Relaxed surfaces of AgCa2LaF8 (I4/mmm)

Miller indices refer to the conventional cell with roughly a = 5.7 Å, c = 11.4 Å. A slab's termination, or an adsorbate's site, needn't be the most stable one. Unless it was free, the lattice is the bulk crystal's, which may come from another functional.

A (112) slab (4 Ag, 8 Ca, 32 F and 4 La atoms), relaxed in r2SCAN:
48
Lattice="6.8923 0 0 0 7.8746 0 0 0 27.0399" pbc="T T F"
F 5.616 2.112 7.842
F 5.616 5.763 7.842
F 2.489 0 7.932
F 2.263 3.937 7.872
Ag 0.08 0 8.527
Ca 3.441 1.929 8.724
La 6.854 3.937 8.677
Ca 3.441 5.945 8.724
F 4.521 3.937 9.447
F 4.636 0 9.517
F 1.206 2.035 9.522
F 1.206 5.84 9.522
F 3.401 1.876 11.046
F 0.107 3.937 11.041
F 3.401 5.999 11.046
F 0.084 0 11.2
La 4.666 0 11.916
Ca 1.188 1.956 11.894
Ag 4.62 3.937 11.912
Ca 1.188 5.918 11.894
F 2.345 0 12.64
F 2.22 3.937 12.695
F 5.869 1.917 12.758
F 5.869 5.958 12.758
F 4.816 0 14.345
F 1.167 2.021 14.282
F 1.167 5.854 14.282
F 4.691 3.937 14.4
Ag 2.417 0 15.127
Ca 5.848 1.981 15.146
La 2.37 3.937 15.124
Ca 5.848 5.894 15.146
F 0.06 3.937 15.84
F 0.038 0 15.999
F 3.636 2.062 15.994
F 3.636 5.813 15.994
F 5.831 1.903 17.518
F 2.401 3.937 17.523
F 5.831 5.972 17.518
F 2.516 0 17.593
Ca 3.596 2.008 18.316
Ca 3.596 5.867 18.316
La 0.183 0 18.363
Ag 0.065 3.937 18.513
F 4.547 3.937 19.108
F 4.773 0 19.168
F 1.421 1.825 19.198
F 1.421 6.049 19.198

A (111) slab (6 Ag, 12 Ca, 48 F and 6 La atoms), relaxed in r2SCAN with the first 28 atoms held:
72
Lattice="7.8746 0 0 -3.9373 11.9794 0 0 0 26.8541" pbc="T T F"
F 3.937 7.419 11.539
F 2.03 1.409 11.597
F 5.844 1.409 11.597
F 0 7.379 11.655
Ca -1.969 8.661 12.036
Ca 1.969 8.661 12.036
F 0 9.943 12.417
F 1.907 3.933 12.475
F 5.968 3.933 12.475
F 3.937 9.903 12.534
La 0 5.343 12.966
Ag 3.937 5.343 12.966
F 3.937 0.783 13.398
F 0 0.742 13.515
F -1.907 6.752 13.456
F 1.907 6.752 13.456
Ca 1.969 2.024 13.895
Ca 5.906 2.024 13.895
F 0 3.306 14.276
F -2.03 9.276 14.334
F 2.03 9.276 14.334
F 3.937 3.266 14.393
Ag 0 10.685 14.825
La 3.937 10.685 14.825
F 1.907 0.115 15.315
F 5.968 0.115 15.315
F 0 6.125 15.257
F 3.937 6.085 15.374
F 3.937 8.332 7.811
F 0 8.689 7.831
Ca -1.947 9.771 8.476
Ca 1.947 9.771 8.476
F 3.937 10.868 8.502
F 2.109 5.135 8.784
F 5.766 5.135 8.784
F 0 11.136 8.777
Ag 0 6.574 9.082
La 3.937 6.509 9.316
F 3.937 2.064 9.742
F 0 2.244 9.664
F -2.031 7.963 9.78
F 2.031 7.963 9.78
Ca 1.924 3.318 10.233
Ca 5.951 3.318 10.233
F -1.911 10.552 10.606
F 1.911 10.552 10.606
F 3.937 4.544 10.661
F 0 4.675 10.664
Ag 0 0.087 10.788
La 3.937 0.037 11.059
Ca -1.974 7.337 15.815
Ca 1.974 7.337 15.815
F 3.937 8.638 16.145
F 2.037 2.639 16.165
F 5.838 2.639 16.165
F 0 8.627 16.233
La 3.937 4.053 16.654
Ag 0 4.046 16.826
F 2.066 5.376 17.122
F 5.809 5.376 17.122
F 3.937 11.454 17.112
F 0 11.568 17.122
Ca 1.907 0.811 17.563
Ca 5.968 0.811 17.563
F 0 1.927 18.113
F 3.937 2.11 18.096
F -1.884 8.26 18.071
F 1.884 8.26 18.071
La 0 9.607 18.365
Ag 3.937 9.472 18.51
F -1.807 10.989 19.007
F 1.807 10.989 19.007

A (213) slab (5 Ag, 10 Ca, 40 F and 5 La atoms), relaxed in r2SCAN with the first 23 atoms held:
60
Lattice="6.8923 0 0 2.2493 12.2461 0 0 0 26.6032" pbc="T T F"
F 7.028 3.16 11.477
F 8.117 9.329 11.543
Ca 1.197 1.046 11.743
F 4.578 11.205 11.911
F 3.418 5.128 11.976
Ag 4.643 2.945 12.263
F 5.868 0.762 12.549
F 6.957 6.931 12.614
Ca 1.197 4.844 12.782
F 2.258 2.73 13.048
F 3.418 8.807 12.983
La 4.643 6.743 13.302
F 5.868 4.678 13.621
F 7.028 10.755 13.556
Ca 8.089 8.642 13.821
F 2.329 6.555 13.989
F 1.169 0.478 14.054
Ag 4.643 10.54 14.341
F 5.868 8.357 14.627
F 4.708 2.28 14.692
Ca 5.84 0.193 14.86
F 1.169 4.156 15.061
F 2.258 10.326 15.126
F 5.598 2.457 7.828
Ag 6.595 0.308 8.283
F 2.329 4.094 8.413
F 5.65 5.812 8.739
F 4.422 0.046 8.877
Ca 3.525 2.117 8.879
La 6.903 3.933 9.214
F 1.267 1.763 9.273
F 2.498 7.84 9.415
Ca 3.469 5.827 9.754
F 4.608 3.732 9.935
F 5.627 9.737 10.001
Ag 6.981 7.684 10.102
F 2.342 11.523 10.359
F 1.237 5.471 10.467
Ca 3.47 9.409 10.793
F 3.361 1.243 10.926
F 4.621 7.365 10.947
La 6.847 11.351 11.246
La 2.39 2.105 15.572
F 4.7 6.129 15.551
F 5.881 12.216 15.553
Ca 5.835 4.021 15.884
F 6.933 1.952 16.083
F 8.05 8.049 16.083
F 3.659 3.81 16.607
Ag 2.284 5.829 16.617
F 4.68 9.759 16.584
Ca 5.808 7.686 16.891
F 7.956 11.628 17.145
F 6.769 5.661 17.168
La 2.371 9.637 17.459
F 2.619 1.135 17.648
F 3.606 7.633 17.738
Ca 5.746 11.364 17.75
F 6.936 9.334 18.199
F 3.817 10.768 18.82

A (101) slab (6 Ag, 12 Ca, 48 F and 6 La atoms), relaxed in r2SCAN:
72
Lattice="6.8923 0 0 -2.3937 10.1874 0 0 0 30.6278" pbc="T T F"
Ag 6.684 0.117 7.983
F 5.585 2.099 8.51
F 2.096 9.812 8.527
F -0.242 4.713 8.584
F 0.752 7.364 8.553
Ca 3.578 1.52 9.383
Ca -1.144 6.566 9.352
F 1.326 1.01 9.525
F 4.614 8.587 9.574
F 2.437 3.435 9.785
F 3.541 6.12 9.762
La 0.078 3.125 10.19
La 2.199 8.067 10.183
F 4.696 2.601 10.995
F 5.696 5.039 11.035
F -0.084 7.687 11.03
F 1.01 10.113 10.956
Ca 3.458 4.579 11.587
Ca -1.205 9.651 11.586
F 0.23 1.506 12.048
F 2.377 6.612 12.144
F 3.493 9.038 12.054
F 1.248 3.985 12.152
Ag 4.715 0.963 12.841
Ag 0.03 6.075 12.906
F 3.421 3.1 13.449
F 2.257 0.475 13.451
F 4.474 5.593 13.48
F -1.273 8.228 13.474
Ca 1.2 2.519 14.016
Ca 3.425 7.615 14.035
F 5.887 2.019 14.731
F 2.327 9.578 14.735
F 0.071 4.482 14.779
F 1.231 7.116 14.78
La 4.643 4.037 15.314
La 0 9.13 15.314
F 1.163 0.957 15.848
F 2.323 3.592 15.849
F 3.399 6.055 15.897
F 4.566 8.683 15.893
Ca 5.861 0.459 16.593
Ca 1.194 5.554 16.611
F 4.812 2.48 17.148
F -1.027 4.974 17.179
F 0.136 7.598 17.177
F 1.273 10.033 17.154
Ag 2.364 1.999 17.721
Ag 4.571 7.111 17.787
F 0.017 1.462 18.483
F 1.146 4.089 18.476
F 2.163 6.567 18.579
F 3.399 9.223 18.574
Ca 5.828 3.494 19.04
Ca 1.205 8.61 19.042
F 2.478 0.386 19.597
F 3.59 3.034 19.593
F 4.59 5.472 19.633
F -1.01 8.148 19.672
La 0.195 0.006 20.444
La 2.316 4.948 20.438
F -0.044 4.638 20.843
F 5.744 1.953 20.865
F 1.068 7.063 21.103
F 2.278 9.673 21.053
Ca -1.185 6.553 21.245
Ca 3.538 1.507 21.276
F 2.636 3.36 22.044
F 1.642 0.709 22.075
F 3.701 5.974 22.118
F 4.796 8.449 22.1
Ag 2.602 7.956 22.645
